Relaxed structures from a DFT study of Sn on In's site at the intrinsic stacking fault on (111) in InAs (F-43m)

They can include metastable forms, forms that only their symmetry keeps from distorting, and reference structures, such as a clean host or a free molecule. Many lattices were held, and may come from another functional. Learned potentials proposed many of the starting structures, and made any amorphous part.

A periodic cell with the fault and a point defect at one site (96 As, 95 In and 1 Sn atoms, charge +1), relaxed in r2SCAN:
192
Lattice="13.0058 -7.5089 0 0 15.0178 0 0 0 28.3332" pbc="T T T"
As 6.503 -3.755 2.647
As 10.836 -3.753 2.642
As -0.001 0 2.644
As 4.335 0 2.643
As 8.671 0 2.646
As 2.167 3.755 2.643
As 6.505 3.756 2.642
As 10.837 3.754 2.646
As 0 7.51 2.647
As 4.335 7.51 2.646
As 8.67 7.509 2.646
As 2.167 11.261 2.642
In 8.671 -5.007 3.526
In 13.004 -5.004 3.519
In 6.503 -1.251 3.523
In 10.839 -1.252 3.525
In 4.337 2.504 3.518
In 8.67 2.502 3.525
In 2.168 6.257 3.523
In 6.502 6.258 3.525
In 10.838 6.258 3.524
In 0 10.013 3.525
In 4.335 10.013 3.525
In 2.168 13.764 3.518
As 8.672 -5.007 6.185
As 13.002 -5.003 6.178
As 6.505 -1.252 6.182
As 10.841 -1.251 6.185
As 4.341 2.506 6.177
As 8.67 2.502 6.185
As 2.168 6.259 6.182
As 6.502 6.258 6.185
As 10.838 6.257 6.182
As 0 10.014 6.185
As 4.337 10.014 6.185
As 2.168 13.761 6.178
In 2.169 1.252 7.028
In 10.84 -6.26 7.061
In 4.338 -2.501 7.061
In 8.673 -2.503 7.059
In 6.503 1.249 7.061
In 10.839 1.252 7.063
In 0.004 5.007 7.061
In 4.333 5.007 7.061
In 8.67 5.006 7.059
In 2.169 8.762 7.059
In 6.504 8.761 7.063
In -0.001 12.518 7.061
As 10.839 -6.258 9.724
As 4.338 -2.503 9.724
As 8.671 -2.502 9.717
As 2.169 1.252 9.693
As 6.505 1.251 9.724
As 10.839 1.252 9.722
As 0.002 5.007 9.724
As 4.336 5.007 9.724
As 8.673 5.007 9.718
As 2.169 8.76 9.717
As 6.504 8.76 9.722
As 0 12.515 9.724
In 6.507 -3.755 10.606
In 10.838 -3.753 10.597
In 0.012 0.007 10.577
In 4.326 0.006 10.577
In 8.674 -0.002 10.606
In 2.169 3.743 10.577
In 6.506 3.756 10.597
In 10.837 3.755 10.606
In 0.002 7.512 10.606
In 4.335 7.512 10.606
In 8.67 7.507 10.606
In 2.169 11.262 10.597
As 6.495 -3.746 13.271
As 10.825 -3.746 13.262
As 0.014 0.007 13.277
As 4.325 0.007 13.276
As 8.659 0.003 13.271
As 2.169 3.741 13.277
As 6.519 3.763 13.263
As 10.848 3.764 13.271
As 0.004 7.497 13.271
As 4.333 7.497 13.271
As 8.684 7.512 13.271
As 2.169 11.247 13.262
In 10.826 -6.228 14.183
In 8.66 -2.497 14.173
In 12.974 -2.506 14.182
Sn 2.169 1.251 14.162
In 6.517 1.282 14.182
In 10.838 1.252 14.162
In 4.369 5.003 14.182
In 8.683 5.013 14.174
In 2.168 8.747 14.173
In 6.503 8.76 14.163
In 0.02 12.488 14.183
In 4.317 12.488 14.182
As 10.829 -6.251 16.834
As 8.67 -2.503 16.829
As 12.995 -2.498 16.833
As 2.169 1.252 16.811
As 6.514 1.259 16.833
As 10.838 1.252 16.822
As 4.347 5.011 16.833
As 8.672 5.007 16.83
As 2.168 8.759 16.829
As 6.503 8.76 16.822
As 0.002 12.503 16.834
As 4.335 12.503 16.833
In 10.832 -3.75 17.729
In 4.365 -0.017 17.703
In 8.68 -0.003 17.719
In 13.004 0.01 17.719
In 10.832 3.748 17.72
In 2.168 3.788 17.703
In 6.51 3.758 17.73
In 4.337 7.518 17.72
In 8.662 7.506 17.72
In 12.978 7.493 17.704
In 2.168 11.255 17.729
In 6.511 11.257 17.719
As 10.833 -3.752 20.374
As 0.008 0.005 20.352
As 4.326 0.005 20.351
As 8.669 0.002 20.367
As 13.003 -0.003 20.367
As 2.167 3.744 20.351
As 6.506 3.756 20.375
As 10.84 3.754 20.367
As 4.336 7.506 20.367
As 8.671 7.511 20.367
As 2.167 11.258 20.374
As 6.499 11.263 20.367
In 13.002 -5.004 21.25
In 6.498 -1.249 21.243
In 4.337 2.504 21.25
In 2.167 6.252 21.244
In 10.841 6.259 21.244
In 2.167 13.762 21.25
In 10.835 -1.249 21.257
In 8.674 2.503 21.257
In 13.004 2.499 21.257
In 6.505 6.26 21.257
In 4.336 10.008 21.257
In 8.666 10.013 21.257
As 2.166 -1.251 23.9
As 10.836 -1.251 23.906
As 6.497 -1.25 23.896
As -0.001 2.502 23.9
As 4.333 2.502 23.9
As 8.67 2.503 23.907
As 13.004 2.501 23.907
As 2.166 6.252 23.896
As 6.503 6.258 23.907
As 10.841 6.259 23.896
As 4.334 10.01 23.906
As 8.668 10.012 23.906
In 10.837 -6.257 24.786
In 4.333 -2.503 24.786
In 8.666 -2.501 24.785
In 13.004 -2.504 24.786
In 2.167 1.251 24.787
In 6.501 1.251 24.786
In 10.837 1.251 24.792
In 4.334 5.005 24.786
In 8.674 5.008 24.785
In 2.167 8.755 24.785
In 6.502 8.76 24.792
In -0.001 12.514 24.786
As 10.837 -6.258 27.439
As 4.334 -2.503 27.439
As 8.667 -2.502 27.439
As 13.004 -2.503 27.439
As 2.166 1.251 27.439
As 6.502 1.252 27.439
As 10.837 1.251 27.444
As 4.334 5.005 27.439
As 8.672 5.007 27.439
As 2.166 8.757 27.439
As 6.502 8.76 27.444
As -0.001 12.515 27.439
In 6.502 -3.754 28.324
In 10.835 -3.754 28.318
In -0.001 0 28.321
In 4.334 0 28.32
In 8.669 0 28.323
In 2.167 3.754 28.32
In 6.504 3.755 28.319
In 10.838 3.755 28.323
In -0.001 7.508 28.324
In 4.334 7.508 28.323
In 8.671 7.509 28.323
In 2.167 11.261 28.318

A periodic cell with the fault and a point defect at one site (96 As, 95 In and 1 Sn atoms, charge +1), relaxed in r2SCAN:
192
Lattice="13.0058 -7.5089 0 0 15.0178 0 0 0 28.3332" pbc="T T T"
As 6.51 -3.757 2.648
As 10.838 -3.752 2.643
As 0.002 0 2.64
As 4.34 0.001 2.642
As 8.672 0 2.64
As 2.171 3.758 2.642
As 6.499 3.752 2.648
As 10.838 3.752 2.643
As 0.001 7.515 2.648
As 4.337 7.509 2.64
As 8.669 7.51 2.643
As 2.171 11.261 2.643
In 8.678 -5.009 3.53
In 2.172 -1.252 3.508
In 6.508 -1.253 3.52
In 10.84 -1.248 3.52
In 0.002 2.506 3.508
In 4.332 2.5 3.529
In 8.669 2.502 3.52
In 2.169 6.261 3.52
In 6.502 6.256 3.52
In 10.838 6.257 3.509
In 0.002 10.019 3.529
In 4.34 10.011 3.52
As 8.679 -5.009 6.196
As 2.181 -1.257 6.173
As 6.511 -1.254 6.18
As 10.839 -1.244 6.18
As 0.002 2.516 6.173
As 4.331 2.5 6.195
As 8.666 2.499 6.18
As 2.17 6.265 6.18
As 6.498 6.255 6.18
As 10.829 6.251 6.173
As 0.002 10.02 6.196
As 4.343 10.008 6.18
In 10.857 -6.267 7.035
In 2.153 1.242 7.034
In 0.002 12.535 7.035
In 4.349 -2.51 7.055
In 8.68 -2.501 7.064
In 6.502 1.245 7.064
In 10.836 1.258 7.064
In 0.002 5.02 7.055
In 4.33 5.008 7.064
In 8.66 4.999 7.055
In 2.174 8.767 7.065
In 6.508 8.754 7.065
As 10.849 -6.263 9.726
As 4.349 -2.511 9.712
As 8.68 -2.51 9.721
As 2.159 1.246 9.726
As 6.493 1.248 9.721
As 10.841 1.263 9.721
As 0.001 5.021 9.712
As 4.328 4.999 9.721
As 8.659 4.998 9.712
As 2.167 8.772 9.721
As 6.515 8.756 9.721
As 0.001 12.526 9.726
In 6.515 -3.76 10.621
In 10.857 -3.728 10.633
Sn 0.002 0 10.612
In 4.351 -0.029 10.633
In 8.672 0 10.616
In 6.494 3.749 10.621
In 2.151 3.781 10.633
In 10.808 3.757 10.633
In 0.001 7.521 10.621
In 4.337 7.509 10.616
In 8.658 7.48 10.633
In 2.201 11.266 10.633
As 6.503 -3.755 13.278
As 10.839 -3.743 13.283
As 0 0 13.261
As 4.345 -0.007 13.283
As 8.67 -0.001 13.274
As 10.827 3.748 13.283
As 2.167 3.766 13.283
As 6.502 3.754 13.278
As 0 7.509 13.278
As 4.335 7.508 13.274
As 8.66 7.502 13.283
As 2.178 11.257 13.283
In 10.809 -6.242 14.158
In 4.341 -2.507 14.183
In 8.662 -2.498 14.175
In 10.837 1.241 14.175
In 2.196 1.268 14.158
In 6.511 1.255 14.175
In 0 5.013 14.183
In 4.343 5.011 14.175
In 8.663 5.001 14.183
In 2.168 8.75 14.175
In 6.493 8.764 14.175
In -0.001 12.481 14.158
As 10.843 -6.261 16.814
As 4.336 -2.505 16.835
As 8.67 -2.503 16.83
As 2.161 1.248 16.814
As 6.503 1.251 16.83
As 10.837 1.251 16.83
As -0.001 5.008 16.835
As 4.335 5.006 16.83
As 8.668 5.004 16.835
As 2.167 8.76 16.83
As 6.502 8.76 16.83
As -0.001 12.521 16.814
In 6.505 -3.756 17.718
In 10.838 -3.756 17.709
In 0 0 17.716
In 4.334 0.001 17.709
In 8.67 0 17.718
In 2.168 3.752 17.709
In 6.5 3.753 17.718
In 10.839 3.755 17.709
In 0 7.511 17.718
In 4.335 7.509 17.718
In 8.672 7.51 17.709
In 2.166 11.264 17.709
As 6.501 -3.755 20.367
As 10.836 -3.758 20.36
As 4.332 0.001 20.36
As 8.669 -0.001 20.367
As 13.004 -0.001 20.367
As 2.167 3.751 20.36
As 6.502 3.754 20.367
As 10.84 3.755 20.36
As 4.334 7.508 20.367
As 8.671 7.51 20.36
As 13.004 7.508 20.364
As 2.163 11.263 20.36
In 8.669 -5.006 21.249
In 2.168 -1.253 21.247
In 6.5 -1.25 21.247
In 10.837 -1.255 21.247
In -0.001 2.504 21.247
In 4.334 2.503 21.249
In 8.672 2.504 21.247
In 2.167 6.254 21.247
In 6.504 6.258 21.247
In 10.836 6.256 21.247
In -0.001 10.011 21.249
In 4.332 10.012 21.247
As 8.669 -5.006 23.901
As 2.167 -1.252 23.901
As 6.501 -1.251 23.9
As 10.838 -1.253 23.901
As -0.001 2.503 23.901
As 4.335 2.503 23.901
As 8.671 2.503 23.901
As 2.167 6.255 23.901
As 6.503 6.258 23.901
As 10.837 6.257 23.901
As -0.001 10.011 23.901
As 4.333 10.012 23.901
In 10.837 -6.257 24.782
In 4.335 -2.503 24.785
In 8.669 -2.503 24.782
In 2.167 1.251 24.782
In 6.503 1.252 24.781
In 10.838 1.25 24.782
In -0.001 5.005 24.785
In 4.336 5.006 24.781
In 8.67 5.006 24.785
In 2.167 8.759 24.782
In 6.502 8.761 24.782
In 0 12.514 24.782
As 10.838 -6.257 27.438
As 4.337 -2.504 27.441
As 8.67 -2.503 27.437
As 2.168 1.252 27.438
As 6.504 1.252 27.437
As 10.839 1.251 27.438
As 0 5.008 27.441
As 4.336 5.006 27.437
As 8.67 5.005 27.441
As 2.168 8.76 27.437
As 6.503 8.761 27.438
As 0 12.514 27.438
In 6.506 -3.755 28.321
In 10.838 -3.754 28.317
In 0.001 0 28.315
In 4.337 0.001 28.316
In 8.671 0 28.316
In 2.169 3.755 28.316
In 6.502 3.754 28.321
In 10.839 3.753 28.317
In 0.001 7.511 28.321
In 4.336 7.509 28.316
In 8.67 7.51 28.317
In 2.168 11.262 28.317

A periodic cell with the fault and a point defect at one site (96 As, 95 In and 1 Sn atoms, charge +1), relaxed in r2SCAN:
192
Lattice="13.0058 -7.5089 0 0 15.0178 0 0 0 28.3332" pbc="T T T"
As 6.501 -3.754 2.645
As 10.839 -3.755 2.645
As 0.001 -0.001 2.645
As 4.336 0 2.645
As 8.671 -0.001 2.649
As 2.168 3.754 2.645
As 6.506 3.755 2.645
As 10.839 3.754 2.645
As 0.001 7.506 2.645
As 4.336 7.508 2.649
As 8.671 7.508 2.645
As 2.168 11.263 2.645
In 8.67 -5.005 3.524
In 2.169 -1.252 3.526
In 6.503 -1.252 3.529
In 10.839 -1.253 3.529
In 0.001 2.503 3.526
In 4.338 2.504 3.525
In 8.672 2.503 3.529
In 2.168 6.256 3.529
In 6.505 6.257 3.529
In 10.839 6.257 3.526
In 0.001 10.01 3.525
In 4.336 10.012 3.529
As 8.669 -5.004 6.181
As 2.169 -1.252 6.182
As 6.504 -1.252 6.186
As 10.84 -1.251 6.186
As 0.001 2.504 6.182
As 4.339 2.505 6.181
As 8.671 2.504 6.186
As 2.168 6.258 6.186
As 6.504 6.257 6.186
As 10.839 6.258 6.182
As 0.001 10.009 6.181
As 4.337 10.013 6.186
In 10.837 -6.256 7.056
In 4.336 -2.502 7.065
In 8.673 -2.502 7.064
In 2.171 1.253 7.056
In 6.504 1.251 7.064
In 10.839 1.252 7.064
In 0.001 5.006 7.065
In 4.336 5.007 7.064
In 8.673 5.007 7.065
In 2.169 8.761 7.064
In 6.504 8.76 7.064
In 0.001 12.513 7.056
As 10.835 -6.254 9.715
As 4.336 -2.502 9.724
As 8.672 -2.502 9.722
As 2.172 1.255 9.714
As 6.503 1.252 9.722
As 10.838 1.253 9.722
As 0.001 5.006 9.724
As 4.335 5.007 9.722
As 8.672 5.007 9.724
As 2.169 8.762 9.722
As 6.504 8.761 9.722
As 0.001 12.511 9.715
In 6.505 -3.754 10.603
In 10.839 -3.754 10.605
In 0.001 0.001 10.572
In 4.335 0.001 10.605
In 8.672 0.001 10.606
In 2.168 3.755 10.605
In 6.503 3.755 10.603
In 10.84 3.756 10.605
In 0.001 7.511 10.603
In 4.336 7.51 10.605
In 8.672 7.51 10.605
In 2.168 11.265 10.605
As 0 0 13.245
As 6.503 -3.754 13.27
As 10.837 -3.755 13.276
As 4.335 0.002 13.276
As 8.671 0 13.273
As 2.169 3.754 13.276
As 6.503 3.755 13.27
As 10.839 3.754 13.276
As 0 7.51 13.27
As 4.335 7.509 13.273
As 8.67 7.511 13.276
As 2.167 11.263 13.276
In 10.849 -6.263 14.129
In 4.336 -2.503 14.149
In 2.156 1.245 14.129
In 0 5.007 14.149
In 8.669 5.006 14.149
In 0 12.527 14.129
In 8.667 -2.502 14.156
In 10.839 1.249 14.156
In 6.504 1.254 14.156
In 4.338 5.006 14.156
In 2.166 8.758 14.156
In 6.501 8.763 14.156
As 10.85 -6.264 16.828
As 4.349 -2.511 16.815
As 8.679 -2.511 16.821
As 2.156 1.245 16.828
As 6.492 1.249 16.821
As 10.841 1.264 16.821
As 0 5.022 16.815
As 4.327 4.998 16.821
As 8.657 4.999 16.815
As 2.165 8.772 16.821
As 6.515 8.757 16.821
As 0 12.529 16.828
In 6.515 -3.761 17.717
In 10.856 -3.728 17.728
Sn 0.001 0.001 17.711
In 4.35 -0.028 17.728
In 8.671 0.001 17.708
In 6.492 3.748 17.717
In 2.15 3.781 17.728
In 10.807 3.757 17.728
In 0 7.523 17.717
In 4.336 7.509 17.708
In 8.657 7.481 17.728
In 2.2 11.266 17.728
As 6.501 -3.754 20.366
As 10.828 -3.749 20.371
As -0.001 -0.001 20.35
As 4.345 0.005 20.371
As 8.67 -0.001 20.36
As 10.838 3.742 20.371
As 2.177 3.759 20.371
As 6.504 3.755 20.366
As 0 7.506 20.366
As 4.335 7.508 20.36
As 8.66 7.514 20.371
As 2.167 11.251 20.371
In 2.197 -1.269 21.243
In 0 2.537 21.244
In 10.808 6.24 21.244
In 8.663 -5.002 21.262
In 6.512 -1.255 21.258
In 10.836 -1.242 21.258
In 4.343 2.507 21.262
In 8.663 2.496 21.258
In 2.17 6.266 21.258
In 6.493 6.254 21.258
In 0 10.002 21.262
In 4.342 10.005 21.258
As 8.667 -5.005 23.909
As 6.502 -1.251 23.906
As 10.837 -1.254 23.906
As 2.158 -1.247 23.892
As 0 2.491 23.892
As 4.338 2.504 23.909
As 8.673 2.501 23.906
As 2.169 6.255 23.906
As 6.503 6.258 23.906
As 10.847 6.261 23.893
As 0 10.007 23.909
As 4.333 10.01 23.906
In 10.835 -6.256 24.789
In 4.331 -2.502 24.783
In 8.669 -2.502 24.795
In 10.838 1.248 24.795
In 2.172 1.253 24.79
In 6.506 1.251 24.795
In 0 5 24.783
In 4.337 5.007 24.795
In 8.675 5.007 24.783
In 2.169 8.757 24.795
In 6.501 8.76 24.795
In 0 12.509 24.79
As 10.839 -6.259 27.44
As 4.332 -2.502 27.435
As 8.67 -2.504 27.445
As 2.167 1.25 27.44
As 10.839 1.249 27.445
As 6.504 1.251 27.445
As 0 5.001 27.435
As 4.337 5.005 27.445
As 8.675 5.007 27.435
As 2.168 8.758 27.445
As 6.502 8.76 27.445
As 0 12.514 27.44
In 6.5 -3.753 28.324
In 10.839 -3.756 28.325
In 0 -0.001 28.325
In 4.336 -0.001 28.325
In 8.671 -0.001 28.33
In 2.168 3.753 28.325
In 6.507 3.756 28.324
In 10.839 3.753 28.325
In 0.001 7.504 28.324
In 4.336 7.508 28.33
In 8.671 7.508 28.325
In 2.168 11.262 28.325

A periodic cell with the fault and a point defect at one site (96 As, 95 In and 1 Sn atoms, charge +1), relaxed in r2SCAN:
192
Lattice="13.0058 -7.5089 0 0 15.0178 0 0 0 28.3332" pbc="T T T"
In 10.83 -3.75 0.007
In 8.679 -0.004 0.003
In 13.004 0.008 0.005
In 10.831 3.748 0.003
In 6.511 3.758 0.007
In 4.337 7.518 0.003
In 8.661 7.505 0.003
In 2.168 11.253 0.007
In 6.51 11.257 0.005
As 0.008 0.004 2.638
As 4.326 0.004 2.637
As 2.167 3.744 2.637
As 10.835 -3.753 2.654
As 8.669 0.001 2.651
As 13.004 -0.002 2.652
As 6.505 3.755 2.654
As 10.839 3.754 2.651
As 4.336 7.507 2.651
As 8.671 7.51 2.651
As 2.167 11.26 2.653
As 6.5 11.263 2.652
In 8.668 -5.006 3.54
In 13.002 -5.004 3.534
In 10.836 -1.25 3.54
In 6.499 -1.249 3.529
In 4.338 2.504 3.535
In 8.672 2.503 3.54
In 2.167 6.252 3.529
In 6.504 6.259 3.54
In 10.841 6.259 3.529
In -0.001 10.009 3.54
In 4.335 10.009 3.54
In 2.167 13.762 3.534
As 8.669 -5.006 6.19
As 2.167 -1.251 6.185
As 10.837 -1.251 6.19
As 6.499 -1.249 6.181
As 0 2.502 6.185
As 4.334 2.503 6.185
As 8.671 2.504 6.19
As 2.167 6.253 6.181
As 6.503 6.258 6.19
As 10.841 6.26 6.181
As -0.001 10.011 6.19
As 4.335 10.011 6.19
In 10.838 -6.257 7.07
In 4.335 -2.503 7.07
In 8.667 -2.501 7.069
In 2.168 1.252 7.071
In 6.502 1.252 7.07
In 10.838 1.252 7.075
In 0 5.005 7.07
In 4.335 5.006 7.07
In 8.674 5.008 7.069
In 2.168 8.757 7.069
In 6.503 8.76 7.074
In 0 12.515 7.07
As 10.838 -6.257 9.723
As 4.335 -2.502 9.722
As 8.669 -2.502 9.721
As 2.167 1.252 9.723
As 6.503 1.251 9.722
As 10.838 1.252 9.727
As 0 5.006 9.723
As 4.335 5.006 9.722
As 8.672 5.007 9.721
As 2.167 8.759 9.721
As 6.503 8.761 9.727
As 0 12.515 9.723
In 6.503 -3.753 10.611
In 10.838 -3.753 10.607
In 0 0 10.61
In 4.335 0.001 10.61
In 8.67 0 10.611
In 2.168 3.755 10.609
In 6.504 3.755 10.607
In 10.838 3.756 10.611
In 0.001 7.509 10.611
In 4.335 7.509 10.611
In 8.671 7.509 10.611
In 2.168 11.263 10.607
As 6.505 -3.753 13.274
As 10.839 -3.754 13.27
As 0 0 13.273
As 4.337 0 13.273
As 8.671 -0.001 13.274
As 2.168 3.756 13.273
As 6.503 3.755 13.27
As 10.837 3.756 13.274
As 0.002 7.51 13.274
As 4.334 7.51 13.274
As 8.671 7.508 13.274
As 2.168 11.264 13.27
In 10.837 -6.256 14.155
In 4.335 -2.504 14.155
In 8.673 -2.504 14.159
In 2.168 1.252 14.152
In 6.504 1.252 14.155
In 10.838 1.252 14.154
In -0.001 5.006 14.155
In 4.336 5.006 14.155
In 8.669 5.005 14.159
In 2.168 8.763 14.159
In 6.503 8.76 14.154
In 0.001 12.514 14.155
As 10.837 -6.257 16.822
As 4.339 -2.505 16.821
As 8.678 -2.506 16.826
As 2.169 1.252 16.819
As 6.508 1.252 16.821
As 10.84 1.252 16.819
As 0 5.009 16.822
As 4.339 5.009 16.821
As 8.667 5.003 16.826
As 2.169 8.767 16.826
As 6.505 8.761 16.819
As 0 12.513 16.821
In 6.508 -3.755 17.698
In 10.846 -3.757 17.707
In 0 0 17.687
In 4.339 0 17.686
In 8.675 -0.001 17.697
In 2.17 3.757 17.686
In 6.5 3.752 17.706
In 10.837 3.754 17.697
In 0.002 7.513 17.698
In 4.337 7.513 17.697
In 8.67 7.508 17.697
In 2.17 11.27 17.706
As 4.348 -0.006 20.349
As 2.169 3.766 20.349
As 6.51 -3.759 20.357
As 10.847 -3.759 20.372
As 8.678 -0.003 20.356
As 6.498 3.751 20.371
As 10.834 3.75 20.356
As 0.001 7.516 20.357
As 4.337 7.516 20.356
As 8.666 7.506 20.356
As 12.996 7.502 20.35
As 2.169 11.271 20.372
In 6.516 -1.258 21.232
In 10.846 -1.251 21.24
In 2.17 -1.232 21.212
In 0.019 2.493 21.212
In 4.321 2.493 21.211
In 8.67 2.496 21.24
In 13.003 2.509 21.24
In 2.169 6.271 21.232
In 6.498 6.259 21.24
In 10.828 6.25 21.232
In 4.341 10.017 21.24
In 8.675 10.005 21.24
As 8.682 -5.011 23.898
As 6.517 -1.26 23.891
As 10.848 -1.259 23.898
As 2.168 -1.241 23.904
As 0.011 2.497 23.903
As 4.326 2.497 23.903
As 8.661 2.498 23.897
As 6.495 6.25 23.897
As 10.825 6.249 23.891
As 2.168 6.272 23.89
As 0.002 10.023 23.898
As 4.334 10.022 23.897
In 4.368 -2.502 24.806
In 8.683 -2.51 24.793
In 6.518 1.223 24.805
Sn 2.169 1.251 24.786
In 10.839 1.251 24.788
In 0.018 5.032 24.805
In 4.319 5.032 24.805
In 8.659 4.999 24.793
In 12.975 5.007 24.805
In 10.825 8.732 24.806
In 2.169 8.774 24.793
In 6.504 8.76 24.788
As 10.828 -6.253 27.449
As 8.668 -2.503 27.443
As 12.996 -2.498 27.449
As 2.167 1.251 27.427
As 6.512 1.256 27.448
As 10.838 1.25 27.439
As 4.345 5.011 27.448
As 8.672 5.006 27.443
As 2.167 8.758 27.443
As 6.503 8.76 27.439
As -0.001 12.503 27.449
As 4.335 12.503 27.449
In 4.364 -0.017 28.322
In 2.168 3.787 28.322
In 12.976 7.491 28.322

A periodic cell with the fault and a point defect at one site (96 As, 95 In and 1 Sn atoms, charge +1), relaxed in r2SCAN:
192
Lattice="13.0058 -7.5089 0 0 15.0178 0 0 0 28.3332" pbc="T T T"
In 6.515 -3.76 0
In 10.855 -3.727 0.012
In 4.349 -0.027 0.011
In 6.491 3.748 0
In 2.15 3.782 0.011
In 10.806 3.757 0.012
In 0 7.524 0
In 8.656 7.482 0.012
In 2.199 11.266 0.011
As 6.501 -3.753 2.65
As -0.001 0.001 2.638
As 8.67 0.001 2.645
As 0 7.508 2.65
As 4.334 7.51 2.645
As 10.828 -3.747 2.655
As 4.345 0.006 2.655
As 10.837 3.744 2.655
As 2.177 3.762 2.655
As 6.504 3.756 2.65
As 8.66 7.515 2.656
As 2.168 11.253 2.655
In 8.663 -5.001 3.547
In 2.197 -1.268 3.529
In 6.512 -1.254 3.544
In 10.836 -1.241 3.544
In 0 2.54 3.529
In 4.343 2.508 3.547
In 8.663 2.498 3.544
In 10.807 6.241 3.53
In 2.169 6.268 3.544
In 6.493 6.255 3.544
In 0 10.004 3.547
In 4.343 10.006 3.544
As 8.668 -5.004 6.194
As 10.837 -1.252 6.191
As 2.159 -1.246 6.178
As 6.502 -1.249 6.192
As 0 2.494 6.178
As 4.338 2.505 6.194
As 8.672 2.503 6.192
As 2.168 6.257 6.192
As 6.503 6.259 6.192
As 10.847 6.263 6.178
As 0 10.009 6.193
As 4.334 10.012 6.192
In 10.835 -6.255 7.075
In 4.332 -2.5 7.068
In 8.669 -2.501 7.079
In 2.171 1.254 7.075
In 6.505 1.253 7.079
In 10.838 1.25 7.079
In 0 5.002 7.068
In 4.337 5.008 7.079
In 8.675 5.009 7.068
In 2.168 8.759 7.079
In 6.501 8.761 7.079
In 0 12.512 7.074
As 10.839 -6.258 9.724
As 4.332 -2.501 9.72
As 8.67 -2.502 9.728
As 2.167 1.251 9.724
As 6.503 1.252 9.728
As 10.838 1.252 9.728
As 0 5.002 9.72
As 4.336 5.006 9.728
As 8.674 5.008 9.72
As 2.167 8.76 9.728
As 6.502 8.761 9.728
As 0 12.516 9.724
In 6.5 -3.752 10.612
In 10.839 -3.754 10.614
In 0 0 10.615
In 4.335 0.001 10.614
In 8.671 0.001 10.616
In 2.168 3.755 10.614
In 6.506 3.757 10.612
In 10.838 3.755 10.614
In 0 7.506 10.612
In 4.336 7.509 10.616
In 8.671 7.51 10.614
In 2.168 11.264 10.614
As 6.501 -3.753 13.273
As 10.838 -3.755 13.274
As 0 0 13.275
As 4.334 0 13.274
As 8.67 0 13.275
As 2.166 3.754 13.274
As 6.504 3.755 13.273
As 10.837 3.755 13.274
As -0.001 7.507 13.273
As 4.335 7.509 13.275
As 8.67 7.509 13.274
As 2.167 11.264 13.274
In 10.837 -6.257 14.16
In 4.334 -2.503 14.162
In 8.669 -2.504 14.158
In 2.167 1.251 14.16
In 6.502 1.252 14.158
In 10.838 1.251 14.158
In -0.001 5.006 14.162
In 4.335 5.005 14.158
In 8.67 5.006 14.162
In 2.166 8.76 14.159
In 6.502 8.761 14.158
In -0.001 12.514 14.16
As 10.838 -6.257 16.823
As 4.337 -2.503 16.826
As 8.67 -2.503 16.821
As 2.168 1.252 16.823
As 6.503 1.252 16.821
As 10.839 1.252 16.821
As 0 5.008 16.825
As 4.335 5.006 16.821
As 8.669 5.006 16.825
As 2.167 8.761 16.821
As 6.503 8.761 16.821
As 0 12.515 16.823
In 6.506 -3.755 17.703
In 10.838 -3.753 17.7
In 0 0 17.699
In 4.337 0.001 17.7
In 8.671 0 17.698
In 2.169 3.755 17.7
In 6.501 3.754 17.704
In 10.838 3.754 17.7
In 0 7.512 17.704
In 4.336 7.509 17.698
In 8.67 7.51 17.7
In 2.168 11.263 17.7
As 6.509 -3.757 20.363
As 10.837 -3.752 20.358
As 0 0 20.357
As 4.339 0.001 20.358
As 8.671 0 20.355
As 2.169 3.757 20.358
As 6.498 3.752 20.363
As 10.837 3.752 20.358
As 0 7.515 20.363
As 4.335 7.509 20.355
As 8.668 7.509 20.358
As 2.169 11.261 20.358
In 8.677 -5.009 21.244
In 2.171 -1.252 21.225
In 6.506 -1.253 21.235
In 10.839 -1.248 21.235
In 0.001 2.506 21.225
In 4.33 2.501 21.244
In 8.668 2.502 21.235
In 2.168 6.261 21.235
In 6.5 6.256 21.235
In 10.836 6.256 21.225
In 0.001 10.019 21.244
In 4.339 10.011 21.235
As 8.678 -5.009 23.911
As 2.179 -1.257 23.888
As 6.509 -1.254 23.895
As 10.838 -1.244 23.895
As 0.001 2.515 23.888
As 4.328 2.5 23.91
As 8.665 2.499 23.895
As 2.168 6.265 23.895
As 6.497 6.255 23.895
As 10.828 6.252 23.888
As 0 10.021 23.91
As 4.341 10.008 23.895
In 10.855 -6.266 24.751
In 4.348 -2.509 24.772
In 8.678 -2.501 24.78
In 2.152 1.242 24.753
In 6.5 1.246 24.78
In 10.834 1.258 24.78
In 0.001 5.02 24.772
In 4.329 5.008 24.78
In 8.659 5 24.772
In 2.172 8.767 24.779
In 6.506 8.754 24.78
In 0.001 12.535 24.752
As 10.848 -6.263 27.444
As 4.348 -2.51 27.43
As 8.679 -2.509 27.437
As 2.156 1.246 27.444
As 6.493 1.247 27.437
As 10.84 1.264 27.437
As 0 5.023 27.43
As 4.326 4.999 27.437
As 8.656 4.999 27.43
As 2.166 8.772 27.437
As 6.513 8.757 27.437
As 0 12.528 27.444
Sn -0.001 0.001 28.329
In 8.671 0.001 28.327
In 4.336 7.509 28.327
